Relaxed structures from a DFT study of Pd on Ru's site at the I2 stacking fault on (0001) in Ru (P63/mmc)

They can include metastable forms and reference structures, such as a clean host or a free molecule. Learned potentials proposed many of the starting structures, and made any amorphous part.

A guest at one site (PdRu143), relaxed in r2SCAN:
144
Lattice="8.1128 -4.6839 0 0 9.3679 0 -1.3521 -0.7807 25.6536" pbc="T T T"
Ru 6.763 -3.903 2.086
Ru 2.706 -1.56 2.084
Ru 5.41 -1.561 2.088
Ru 1.353 0.781 2.095
Ru 4.057 0.781 2.086
Ru 6.762 0.781 2.088
Ru 0.002 3.123 2.084
Ru 2.705 3.123 2.086
Ru 5.409 3.123 2.087
Ru 1.353 5.466 2.088
Ru 4.058 5.465 2.088
Ru 0.001 7.809 2.086
Ru 4.06 -2.34 4.221
Ru 6.764 -2.34 4.226
Ru 0.003 0.002 4.219
Ru 2.709 0.001 4.22
Ru 5.413 0.002 4.219
Ru 1.356 2.346 4.22
Ru 4.06 2.344 4.226
Ru 6.764 2.344 4.22
Ru 0.004 4.686 4.221
Ru 2.708 4.686 4.219
Ru 5.411 4.686 4.22
Ru 1.356 7.028 4.226
Ru 6.762 -3.906 6.356
Ru 2.706 -1.56 6.354
Ru 5.412 -1.563 6.365
Ru 1.352 0.781 6.355
Ru 4.056 0.778 6.356
Ru 6.761 0.781 6.36
Ru 0.002 3.124 6.354
Ru 2.702 3.124 6.356
Ru 5.406 3.121 6.363
Ru 1.353 5.468 6.365
Ru 4.057 5.465 6.36
Ru -0.002 7.809 6.356
Ru 4.059 -2.342 8.468
Ru 6.771 -2.346 8.477
Ru -0.003 -0.002 8.454
Ru 2.709 0 8.456
Ru 5.413 0.001 8.467
Ru 1.354 2.347 8.456
Ru 4.051 2.339 8.476
Ru 6.762 2.342 8.467
Ru 0.001 4.686 8.468
Ru 2.707 4.687 8.467
Ru 5.409 4.685 8.467
Ru 1.354 7.037 8.477
Ru 6.706 -3.918 10.609
Ru 2.725 -1.601 10.61
Ru 5.398 -1.567 10.606
Pd 1.345 0.776 10.644
Ru 4.091 0.766 10.61
Ru 6.751 0.776 10.598
Ru 5.401 3.118 10.605
Ru -0.024 3.161 10.61
Ru 2.709 3.16 10.61
Ru 1.342 5.458 10.606
Ru 4.047 5.458 10.598
Ru -0.04 7.766 10.609
Ru 5.427 -3.117 12.842
Ru 4.057 -0.77 12.828
Ru 6.774 -0.783 12.841
Ru 5.41 1.566 12.841
Ru 1.362 3.898 12.828
Ru 4.062 3.902 12.841
Ru 6.78 3.914 12.829
Ru 0.014 6.258 12.842
Ru 2.709 6.258 12.841
Ru 1.361 -0.805 12.864
Ru -0.017 1.581 12.864
Ru 2.738 1.581 12.863
Ru 4.057 -2.343 14.973
Ru 6.757 -2.341 14.969
Ru -0.002 -0.001 14.97
Ru 2.703 -0.001 14.969
Ru 5.408 -0.002 14.974
Ru 1.351 2.342 14.969
Ru 4.057 2.342 14.969
Ru 6.758 2.341 14.973
Ru -0.001 4.685 14.973
Ru 2.702 4.684 14.974
Ru 5.407 4.682 14.973
Ru 1.351 7.023 14.969
Ru 5.408 -3.123 17.086
Ru 1.352 -0.78 17.085
Ru 4.056 -0.78 17.081
Ru 6.761 -0.78 17.086
Ru 0 1.561 17.085
Ru 2.703 1.561 17.086
Ru 5.409 1.56 17.086
Ru 1.352 3.903 17.081
Ru 4.056 3.904 17.086
Ru 6.761 3.903 17.081
Ru -0.001 6.245 17.086
Ru 2.705 6.245 17.086
Ru 4.053 -2.344 19.224
Ru 6.757 -2.344 19.22
Ru -0.004 -0.002 19.225
Ru 2.701 -0.002 19.224
Ru 5.404 -0.003 19.225
Ru 1.349 2.34 19.224
Ru 4.053 2.34 19.22
Ru 6.757 2.341 19.224
Ru -0.003 4.682 19.224
Ru 2.7 4.682 19.225
Ru 5.406 4.681 19.224
Ru 1.348 7.024 19.22
Ru 5.407 -3.124 21.357
Ru 1.351 -0.781 21.357
Ru 4.055 -0.781 21.353
Ru 6.759 -0.782 21.355
Ru -0.001 1.56 21.357
Ru 2.703 1.56 21.358
Ru 5.407 1.56 21.355
Ru 1.351 3.902 21.353
Ru 4.055 3.902 21.355
Ru 6.76 3.903 21.354
Ru -0.002 6.245 21.357
Ru 2.703 6.245 21.355
Ru 4.054 -2.343 23.485
Ru 6.758 -2.343 23.483
Ru -0.003 -0.002 23.487
Ru 2.703 -0.001 23.484
Ru 5.406 -0.002 23.486
Ru 1.35 2.341 23.484
Ru 4.054 2.34 23.483
Ru 6.758 2.341 23.485
Ru -0.002 4.683 23.485
Ru 2.701 4.682 23.486
Ru 5.406 4.682 23.485
Ru 1.35 7.024 23.483
Ru 2.706 -3.122 25.613
Ru 5.411 -3.122 25.614
Ru -1.35 -0.779 25.609
Ru 1.354 -0.779 25.61
Ru 4.059 -0.779 25.612
Ru 0.002 1.563 25.61
Ru 2.706 1.562 25.615
Ru 5.411 1.562 25.613
Ru -1.35 3.904 25.613
Ru 1.355 3.905 25.612
Ru 4.058 3.905 25.613
Ru 0.002 6.247 25.614

A guest at one site (PdRu143), relaxed in r2SCAN:
144
Lattice="8.1128 -4.6839 0 0 9.3679 0 -1.3521 -0.7807 25.6536" pbc="T T T"
Ru 6.761 -3.902 2.087
Ru 2.705 -1.56 2.092
Ru 5.41 -1.561 2.087
Ru 1.355 0.782 2.086
Ru 4.058 0.782 2.086
Ru 6.762 0.782 2.085
Ru 0.002 3.122 2.092
Ru 2.706 3.123 2.086
Ru 5.411 3.124 2.091
Ru 1.354 5.466 2.087
Ru 4.058 5.465 2.085
Ru 0.001 7.806 2.087
Ru 4.058 -2.339 4.224
Ru 6.762 -2.338 4.218
Ru 0.004 0.002 4.223
Ru 2.711 0.004 4.219
Ru 5.412 0.002 4.22
Ru 1.359 2.346 4.219
Ru 4.062 2.345 4.223
Ru 6.764 2.34 4.219
Ru 0.003 4.684 4.224
Ru 2.708 4.686 4.22
Ru 5.409 4.688 4.219
Ru 1.357 7.025 4.218
Ru 6.753 -3.899 6.326
Ru 1.362 0.786 6.327
Ru 0 7.798 6.326
Ru 2.7 -1.559 6.36
Ru 5.407 -1.558 6.358
Ru 4.06 0.781 6.358
Ru 6.759 0.778 6.359
Ru 0 3.118 6.36
Ru 2.706 3.126 6.358
Ru 5.413 3.125 6.361
Ru 1.354 5.462 6.358
Ru 4.054 5.464 6.359
Ru 4.058 -2.34 8.473
Ru 6.752 -2.33 8.473
Pd 0.001 0 8.493
Ru 2.721 0.005 8.473
Ru 5.411 0.001 8.474
Ru 4.058 2.343 8.473
Ru 6.759 2.33 8.474
Ru 1.364 2.354 8.473
Ru 0.002 4.684 8.473
Ru 2.706 4.685 8.474
Ru 5.397 4.689 8.474
Ru 1.358 7.013 8.473
Ru 2.692 -1.567 10.598
Ru 5.4 -1.574 10.612
Ru 4.042 0.782 10.612
Ru 6.759 0.778 10.613
Ru -0.011 3.114 10.598
Ru 2.698 3.11 10.612
Ru 5.398 3.116 10.598
Ru 1.337 5.463 10.612
Ru 4.053 5.465 10.613
Ru 6.712 -3.884 10.653
Ru 1.388 0.801 10.656
Ru -0.008 7.755 10.653
Ru 5.424 -3.125 12.826
Ru 1.358 -0.772 12.838
Ru 4.071 -0.776 12.841
Ru 6.767 -0.769 12.84
Ru 0.01 1.562 12.838
Ru 2.7 1.559 12.824
Ru 5.415 1.562 12.84
Ru 1.364 3.914 12.841
Ru 4.06 3.909 12.84
Ru 6.773 3.911 12.841
Ru 2.718 6.245 12.84
Ru 0.006 6.26 12.826
Ru 4.05 -2.34 14.976
Ru 6.757 -2.342 14.974
Ru -0.001 -0.001 14.976
Ru 2.704 -0.001 14.973
Ru 5.407 -0.001 14.967
Ru 1.351 2.342 14.973
Ru 4.058 2.343 14.978
Ru 6.759 2.339 14.974
Ru -0.001 4.678 14.976
Ru 2.702 4.683 14.967
Ru 5.406 4.684 14.974
Ru 1.35 7.023 14.974
Ru 5.407 -3.122 17.082
Ru 1.352 -0.781 17.084
Ru 4.056 -0.781 17.087
Ru 6.76 -0.78 17.086
Ru -0.001 1.561 17.084
Ru 2.705 1.562 17.082
Ru 5.408 1.561 17.085
Ru 1.352 3.904 17.087
Ru 4.055 3.903 17.085
Ru 6.759 3.903 17.085
Ru 0 6.244 17.082
Ru 2.704 6.245 17.086
Ru 4.053 -2.345 19.223
Ru 6.757 -2.344 19.224
Ru -0.005 -0.003 19.221
Ru 2.7 -0.002 19.221
Ru 5.405 -0.002 19.218
Ru 1.348 2.339 19.221
Ru 4.053 2.34 19.224
Ru 6.757 2.341 19.222
Ru -0.004 4.682 19.223
Ru 2.7 4.682 19.218
Ru 5.405 4.681 19.222
Ru 1.348 7.024 19.224
Ru 5.407 -3.124 21.354
Ru 1.351 -0.781 21.355
Ru 4.055 -0.781 21.356
Ru 6.759 -0.782 21.355
Ru -0.001 1.56 21.355
Ru 2.702 1.56 21.353
Ru 5.407 1.56 21.356
Ru 1.351 3.903 21.356
Ru 4.055 3.903 21.356
Ru 6.76 3.903 21.362
Ru -0.002 6.245 21.354
Ru 2.702 6.244 21.355
Ru 4.054 -2.343 23.485
Ru 6.758 -2.343 23.485
Ru -0.001 -0.001 23.481
Ru 2.702 -0.001 23.484
Ru 5.406 -0.001 23.483
Ru 1.35 2.341 23.484
Ru 4.054 2.341 23.486
Ru 6.758 2.34 23.481
Ru -0.002 4.682 23.485
Ru 2.702 4.683 23.483
Ru 5.406 4.683 23.481
Ru 1.35 7.024 23.485
Ru 2.706 -3.121 25.613
Ru 5.411 -3.122 25.608
Ru -1.35 -0.779 25.614
Ru 1.354 -0.778 25.608
Ru 4.059 -0.779 25.613
Ru 0.003 1.561 25.608
Ru 2.707 1.563 25.611
Ru 5.412 1.563 25.609
Ru -1.35 3.904 25.613
Ru 1.354 3.905 25.613
Ru 4.06 3.905 25.609
Ru 0.002 6.247 25.608

A guest at one site (PdRu143), relaxed in r2SCAN:
144
Lattice="8.1128 -4.6839 0 0 9.3679 0 -1.3521 -0.7807 25.6536" pbc="T T T"
Ru 6.759 -3.904 2.086
Ru 2.708 -1.562 2.086
Ru 5.412 -1.562 2.089
Ru 1.353 0.781 2.086
Ru 4.061 0.78 2.086
Ru 6.762 0.781 2.086
Ru 0.001 3.126 2.086
Ru 2.706 3.127 2.086
Ru 5.408 3.122 2.088
Ru 1.353 5.468 2.089
Ru 4.058 5.465 2.086
Ru -0.001 7.806 2.086
Ru 4.063 -2.342 4.218
Ru 6.767 -2.341 4.225
Ru -0.007 -0.004 4.19
Ru 2.717 -0.003 4.189
Ru 5.416 0.001 4.218
Ru 4.058 2.343 4.225
Ru 6.761 2.342 4.218
Ru 1.356 2.355 4.189
Ru 0.003 4.69 4.218
Ru 2.709 4.69 4.218
Ru 5.408 4.684 4.218
Ru 1.356 7.031 4.225
Pd 1.352 0.781 6.35
Ru 6.74 -3.908 6.362
Ru 2.718 -1.577 6.363
Ru 5.408 -1.562 6.362
Ru 4.076 0.776 6.362
Ru 6.761 0.78 6.362
Ru -0.007 3.143 6.363
Ru 2.71 3.142 6.362
Ru 5.409 3.123 6.363
Ru 1.352 5.464 6.362
Ru 4.056 5.465 6.362
Ru -0.014 7.791 6.362
Ru 4.062 -2.345 8.479
Ru 6.764 -2.342 8.471
Ru -0.003 -0.002 8.504
Ru 2.708 0 8.505
Ru 5.415 -0.001 8.479
Ru 1.354 2.345 8.505
Ru 4.056 2.342 8.47
Ru 6.758 2.339 8.479
Ru 0.001 4.69 8.479
Ru 2.706 4.69 8.479
Ru 5.405 4.683 8.479
Ru 1.354 7.029 8.471
Ru 6.751 -3.913 10.607
Ru 2.699 -1.565 10.609
Ru 5.4 -1.567 10.607
Ru 1.341 0.774 10.617
Ru 4.049 0.771 10.606
Ru 6.749 0.774 10.611
Ru -0.006 3.12 10.609
Ru 2.692 3.121 10.606
Ru 5.399 3.117 10.609
Ru 1.343 5.46 10.607
Ru 4.045 5.458 10.611
Ru -0.013 7.803 10.607
Ru 5.419 -3.117 12.842
Ru 1.363 -0.781 12.842
Ru 4.065 -0.775 12.838
Ru 6.77 -0.776 12.842
Ru 0.005 1.571 12.842
Ru 2.719 1.57 12.842
Ru 5.418 1.569 12.842
Ru 1.361 3.907 12.838
Ru 4.068 3.907 12.842
Ru 6.769 3.908 12.838
Ru 0.01 6.251 12.842
Ru 2.713 6.251 12.842
Ru 4.055 -2.343 14.973
Ru 6.759 -2.342 14.972
Ru -0.001 -0.001 14.971
Ru 2.703 -0.001 14.97
Ru 5.407 -0.001 14.973
Ru 1.351 2.341 14.97
Ru 4.055 2.341 14.972
Ru 6.759 2.341 14.972
Ru -0.001 4.683 14.973
Ru 2.702 4.683 14.973
Ru 5.407 4.683 14.972
Ru 1.351 7.025 14.972
Ru 5.409 -3.123 17.084
Ru 1.351 -0.78 17.083
Ru 4.056 -0.78 17.083
Ru 6.761 -0.781 17.083
Ru 0 1.56 17.083
Ru 2.704 1.561 17.083
Ru 5.408 1.561 17.083
Ru 1.352 3.903 17.083
Ru 4.056 3.903 17.083
Ru 6.762 3.904 17.082
Ru 0 6.246 17.084
Ru 2.704 6.245 17.083
Ru 4.053 -2.344 19.222
Ru 6.758 -2.344 19.221
Ru -0.004 -0.002 19.226
Ru 2.701 -0.002 19.221
Ru 5.405 -0.002 19.222
Ru 1.349 2.34 19.221
Ru 4.053 2.34 19.221
Ru 6.757 2.34 19.222
Ru -0.003 4.682 19.222
Ru 2.701 4.682 19.222
Ru 5.405 4.681 19.222
Ru 1.349 7.024 19.221
Ru 5.407 -3.123 21.355
Ru 1.351 -0.781 21.353
Ru 4.055 -0.781 21.355
Ru 6.759 -0.781 21.355
Ru -0.001 1.561 21.353
Ru 2.703 1.561 21.356
Ru 5.407 1.56 21.355
Ru 1.351 3.903 21.355
Ru 4.055 3.903 21.355
Ru 6.76 3.903 21.354
Ru -0.001 6.244 21.355
Ru 2.703 6.244 21.355
Ru 4.055 -2.343 23.483
Ru 6.759 -2.343 23.48
Ru -0.002 -0.001 23.486
Ru 2.702 -0.002 23.481
Ru 5.406 -0.001 23.483
Ru 1.349 2.341 23.481
Ru 4.054 2.341 23.483
Ru 6.758 2.341 23.481
Ru -0.002 4.683 23.483
Ru 2.702 4.683 23.483
Ru 5.407 4.682 23.481
Ru 1.35 7.025 23.48
Ru 2.706 -3.121 25.611
Ru 5.411 -3.121 25.613
Ru 1.355 -0.78 25.61
Ru 4.059 -0.779 25.611
Ru 0.002 1.564 25.61
Ru 2.706 1.562 25.613
Ru 5.411 1.563 25.611
Ru -1.35 3.905 25.611
Ru 1.354 3.905 25.611
Ru 4.059 3.905 25.611
Ru 6.762 3.904 25.609
Ru 0.002 6.247 25.613

A guest at one site (PdRu143), relaxed in r2SCAN:
144
Lattice="8.1128 -4.6839 0 0 9.3679 0 -1.3521 -0.7807 25.6536" pbc="T T T"
Ru 6.743 -3.906 2.089
Ru 2.718 -1.575 2.089
Ru 5.41 -1.56 2.089
Pd 1.354 0.782 2.092
Ru 4.076 0.777 2.089
Ru 6.762 0.781 2.089
Ru -0.005 3.142 2.089
Ru 2.711 3.141 2.089
Ru 5.411 3.124 2.089
Ru 1.353 5.465 2.089
Ru 4.058 5.465 2.089
Ru -0.011 7.793 2.089
Ru 4.062 -2.342 4.227
Ru 6.768 -2.341 4.22
Ru 5.415 0.001 4.227
Ru 4.057 2.342 4.22
Ru 6.762 2.342 4.227
Ru 0.003 4.689 4.227
Ru 2.709 4.689 4.227
Ru 5.409 4.685 4.227
Ru 1.356 7.032 4.22
Ru -0.007 -0.004 4.257
Ru 2.718 -0.003 4.258
Ru 1.356 2.355 4.258
Ru 6.758 -3.904 6.366
Ru 2.707 -1.564 6.367
Ru 5.411 -1.563 6.361
Ru 1.353 0.781 6.365
Ru 4.06 0.78 6.366
Ru 6.761 0.781 6.365
Ru -0.001 3.126 6.367
Ru 2.706 3.126 6.366
Ru 5.407 3.122 6.362
Ru 1.352 5.468 6.361
Ru 4.057 5.465 6.365
Ru -0.001 7.805 6.366
Ru 4.058 -2.341 8.477
Ru 6.762 -2.341 8.474
Ru 0.001 0 8.477
Ru 2.707 0 8.478
Ru 5.41 0.001 8.477
Ru 1.354 2.344 8.478
Ru 4.059 2.343 8.474
Ru 6.763 2.343 8.477
Ru 0.002 4.685 8.477
Ru 2.706 4.685 8.477
Ru 5.411 4.685 8.477
Ru 1.354 7.027 8.474
Ru 6.753 -3.911 10.612
Ru 2.697 -1.566 10.613
Ru 5.4 -1.566 10.609
Ru 1.343 0.775 10.607
Ru 4.048 0.774 10.612
Ru 6.751 0.775 10.608
Ru -0.008 3.118 10.613
Ru 2.694 3.119 10.612
Ru 5.399 3.117 10.61
Ru 1.344 5.46 10.609
Ru 4.046 5.459 10.608
Ru -0.011 7.803 10.612
Ru 5.419 -3.118 12.839
Ru 1.362 -0.777 12.838
Ru 4.065 -0.775 12.836
Ru 6.771 -0.776 12.837
Ru 0.008 1.568 12.838
Ru 2.714 1.567 12.84
Ru 5.417 1.567 12.836
Ru 1.361 3.908 12.836
Ru 4.066 3.908 12.836
Ru 6.769 3.908 12.835
Ru 0.009 6.252 12.839
Ru 2.714 6.252 12.837
Ru 4.055 -2.343 14.97
Ru 6.759 -2.343 14.969
Ru -0.002 -0.001 14.973
Ru 2.703 -0.001 14.97
Ru 5.407 -0.001 14.97
Ru 1.351 2.341 14.97
Ru 4.054 2.341 14.969
Ru 6.759 2.341 14.97
Ru -0.002 4.683 14.97
Ru 2.702 4.683 14.97
Ru 5.407 4.683 14.97
Ru 1.351 7.025 14.969
Ru 5.408 -3.123 17.083
Ru 1.352 -0.78 17.079
Ru 4.057 -0.781 17.081
Ru 6.76 -0.781 17.082
Ru 0 1.561 17.079
Ru 2.704 1.561 17.083
Ru 5.408 1.56 17.082
Ru 1.352 3.903 17.081
Ru 4.056 3.904 17.082
Ru 6.76 3.903 17.079
Ru 0 6.245 17.083
Ru 2.704 6.245 17.082
Ru 4.053 -2.344 19.22
Ru 6.758 -2.345 19.216
Ru -0.004 -0.002 19.224
Ru 2.7 -0.003 19.217
Ru 5.405 -0.002 19.22
Ru 1.347 2.34 19.217
Ru 4.052 2.34 19.219
Ru 6.757 2.341 19.217
Ru -0.004 4.682 19.22
Ru 2.701 4.682 19.22
Ru 5.405 4.681 19.217
Ru 1.348 7.025 19.216
Ru 5.408 -3.124 21.356
Ru 1.352 -0.782 21.352
Ru 4.055 -0.781 21.352
Ru 6.759 -0.782 21.353
Ru -0.002 1.562 21.352
Ru 2.703 1.56 21.356
Ru 5.407 1.56 21.352
Ru 1.351 3.903 21.352
Ru 4.055 3.902 21.352
Ru 6.759 3.902 21.352
Ru -0.001 6.245 21.356
Ru 2.703 6.244 21.353
Ru 4.056 -2.344 23.485
Ru 6.758 -2.34 23.48
Ru -0.002 -0.001 23.481
Ru 2.705 -0.002 23.48
Ru 5.406 -0.001 23.482
Ru 1.35 2.344 23.48
Ru 4.052 2.339 23.485
Ru 6.756 2.339 23.48
Ru -0.002 4.685 23.485
Ru 2.702 4.682 23.482
Ru 5.403 4.682 23.48
Ru 1.352 7.022 23.48
Ru 5.414 -3.123 25.615
Ru 1.363 -0.784 25.579
Ru 4.062 -0.781 25.609
Ru 6.762 -0.776 25.609
Ru 0.002 1.573 25.579
Ru 2.703 1.561 25.615
Ru 5.408 1.56 25.609
Ru 1.355 3.908 25.609
Ru 4.055 3.903 25.609
Ru 6.753 3.899 25.579
Ru 2.709 6.244 25.609
Ru 0.002 6.25 25.615

A guest at one site (PdRu143), relaxed in r2SCAN:
144
Lattice="8.1128 -4.6839 0 0 9.3679 0 -1.3521 -0.7807 25.6536" pbc="T T T"
Ru 6.753 -3.898 2.122
Ru 2.702 -1.559 2.086
Ru 5.407 -1.558 2.093
Ru 1.362 0.787 2.122
Ru 4.061 0.783 2.093
Ru 6.762 0.778 2.094
Ru 0.001 3.12 2.086
Ru 2.709 3.125 2.093
Ru 5.412 3.125 2.086
Ru 1.354 5.462 2.093
Ru 4.054 5.467 2.094
Ru 0.001 7.798 2.122
Ru 4.058 -2.339 4.222
Ru 6.762 -2.338 4.228
Ru 0.004 0.002 4.226
Ru 2.711 0.004 4.226
Ru 5.412 0.002 4.225
Ru 1.358 2.346 4.226
Ru 4.062 2.345 4.223
Ru 6.764 2.341 4.226
Ru 0.004 4.684 4.222
Ru 2.708 4.686 4.225
Ru 5.409 4.688 4.226
Ru 1.356 7.025 4.228
Ru 6.76 -3.903 6.365
Ru 2.705 -1.561 6.362
Ru 5.409 -1.561 6.364
Ru 1.353 0.781 6.365
Ru 4.057 0.78 6.364
Ru 6.761 0.781 6.365
Ru 0.001 3.123 6.362
Ru 2.704 3.123 6.364
Ru 5.409 3.123 6.362
Ru 1.353 5.465 6.364
Ru 4.057 5.465 6.365
Ru 0 7.806 6.365
Ru 4.057 -2.341 8.476
Ru 6.762 -2.342 8.479
Ru 0.002 0.001 8.473
Ru 2.706 0.002 8.478
Ru 5.41 0.001 8.476
Ru 1.354 2.342 8.478
Ru 4.059 2.343 8.476
Ru 6.763 2.343 8.478
Ru 0.002 4.684 8.476
Ru 2.706 4.685 8.476
Ru 5.411 4.686 8.478
Ru 1.353 7.027 8.479
Ru 6.751 -3.908 10.609
Ru 2.695 -1.567 10.607
Ru 5.399 -1.566 10.607
Ru 1.344 0.776 10.611
Ru 4.047 0.775 10.607
Ru 6.751 0.776 10.608
Ru -0.009 3.117 10.607
Ru 2.695 3.117 10.607
Ru 5.398 3.117 10.606
Ru 1.343 5.459 10.607
Ru 4.047 5.459 10.608
Ru -0.009 7.8 10.609
Ru 5.417 -3.119 12.836
Ru 1.361 -0.774 12.837
Ru 4.067 -0.774 12.837
Ru 6.769 -0.774 12.838
Ru 0.01 1.566 12.837
Ru 2.712 1.566 12.836
Ru 5.419 1.566 12.838
Ru 1.363 3.909 12.837
Ru 4.065 3.91 12.838
Ru 6.772 3.91 12.843
Ru 2.714 6.249 12.838
Ru 0.008 6.251 12.836
Ru 4.055 -2.342 14.97
Ru 6.759 -2.343 14.97
Ru -0.001 -0.001 14.968
Ru 2.703 -0.001 14.969
Ru 5.407 -0.001 14.969
Ru 1.351 2.341 14.969
Ru 4.055 2.341 14.971
Ru 6.759 2.341 14.967
Ru -0.001 4.683 14.97
Ru 2.702 4.683 14.969
Ru 5.407 4.683 14.967
Ru 1.351 7.025 14.97
Ru 5.408 -3.123 17.078
Ru 1.351 -0.78 17.078
Ru 4.056 -0.781 17.081
Ru 6.76 -0.781 17.081
Ru 0 1.56 17.078
Ru 2.705 1.561 17.08
Ru 5.409 1.561 17.078
Ru 1.352 3.903 17.081
Ru 4.057 3.904 17.078
Ru 6.76 3.903 17.084
Ru -0.001 6.245 17.078
Ru 2.703 6.245 17.081
Ru 4.053 -2.344 19.219
Ru 6.757 -2.345 19.222
Ru -0.003 -0.002 19.218
Ru 2.701 -0.002 19.219
Ru 5.405 -0.002 19.219
Ru 1.349 2.34 19.219
Ru 4.053 2.34 19.222
Ru 6.757 2.338 19.218
Ru -0.004 4.682 19.219
Ru 2.701 4.682 19.219
Ru 5.404 4.683 19.218
Ru 1.348 7.024 19.222
Ru 5.405 -3.121 21.351
Ru 1.353 -0.781 21.351
Ru 4.055 -0.781 21.352
Ru 6.759 -0.784 21.356
Ru 0.001 1.562 21.351
Ru 2.705 1.562 21.355
Ru 5.407 1.557 21.352
Ru 1.351 3.903 21.352
Ru 4.052 3.904 21.352
Ru 6.759 3.902 21.351
Ru -0.001 6.242 21.351
Ru 2.7 6.246 21.356
Ru 4.051 -2.341 23.48
Ru 6.758 -2.348 23.487
Ru 0.007 0.004 23.452
Ru 2.705 0 23.48
Ru 5.405 -0.005 23.48
Ru 1.352 2.343 23.48
Ru 4.057 2.342 23.487
Ru 6.758 2.331 23.451
Ru -0.002 4.679 23.48
Ru 2.698 4.684 23.48
Ru 5.398 4.687 23.451
Ru 1.346 7.026 23.487
Ru 2.707 -3.121 25.613
Ru 5.397 -3.106 25.613
Pd -1.351 -0.78 25.612
Ru 1.374 -0.775 25.613
Ru 4.059 -0.779 25.613
Ru 5.405 1.544 25.613
Ru 0.016 1.578 25.613
Ru 2.706 1.562 25.613
Ru -1.35 3.905 25.613
Ru 1.355 3.904 25.613
Ru 4.039 3.909 25.613
Ru 0.009 6.227 25.613
